Relaxed crystal structures

LuRh6SiAs3 (P-6m2), relaxed in r2SCAN:
{"group": "P-6m2", "cell": {"a": 7.155, "c": 3.737}, "sites": [["Lu", "1a", 0, 0, 0], ["Rh", "3j", 0.5319, 0.4681, 0], ["Rh", "3k", 0.2001, 0.7999, 0.5], ["Si", "1c", "1/3", "2/3", 0], ["As", "3k", 0.8112, 0.1888, 0.5]]}

LuSi2 (P6/mmm), relaxed in r2SCAN:
{"group": "P6/mmm", "cell": {"a": 4.047, "c": 3.789}, "sites": [["Lu", "1a", 0, 0, 0], ["Si", "2d", "1/3", "2/3", 0.5]]}

RhSi (Pm-3m), relaxed in PBEsol:
{"group": "Pm-3m", "cell": {"a": 2.947}, "sites": [["Si", "1a", 0, 0, 0], ["Rh", "1b", 0.5, 0.5, 0.5]]}

LuSi (Cmcm), relaxed in r2SCAN:
{"group": "Cmcm", "cell": {"a": 4.135, "b": 10.231, "c": 3.75}, "sites": [["Lu", "4c", 0, 0.1403, 0.25], ["Si", "4c", 0, 0.4213, 0.25]]}

LuRh3 (Pm-3m), relaxed in PBEsol:
{"group": "Pm-3m", "cell": {"a": 3.948}, "sites": [["Lu", "1a", 0, 0, 0], ["Rh", "3c", 0, 0.5, 0.5]]}

Lu2Rh (I4/mmm), relaxed in r2SCAN:
{"group": "I4/mmm", "cell": {"a": 3.333, "c": 12.402}, "sites": [["Rh", "2a", 0, 0, 0], ["Lu", "4e", 0, 0, 0.3675]]}

Lu3Si5 (P-62m), relaxed in r2SCAN:
{"group": "P-62m", "cell": {"a": 6.43, "c": 4.039}, "sites": [["Lu", "3f", 0.6442, 0, 0], ["Si", "3g", 0.261, 0, 0.5], ["Si", "2d", "1/3", "2/3", 0.5]]}

LuRh3 (P63/mmc), relaxed in r2SCAN:
{"group": "P6_3/mmc", "cell": {"a": 5.683, "c": 4.521}, "sites": [["Lu", "2c", "1/3", "2/3", 0.25], ["Rh", "6h", 0.8402, 0.6804, 0.25]]}

LuRh3 (Pm-3m), relaxed in r2SCAN:
{"group": "Pm-3m", "cell": {"a": 3.973}, "sites": [["Lu", "1a", 0, 0, 0], ["Rh", "3c", 0, 0.5, 0.5]]}

LuRh7 (Fm-3m), relaxed in PBEsol:
{"group": "Fm-3m", "cell": {"a": 7.711}, "sites": [["Lu", "4a", 0, 0, 0], ["Rh", "4b", 0.5, 0.5, 0.5], ["Rh", "24d", 0, 0.25, 0.25]]}
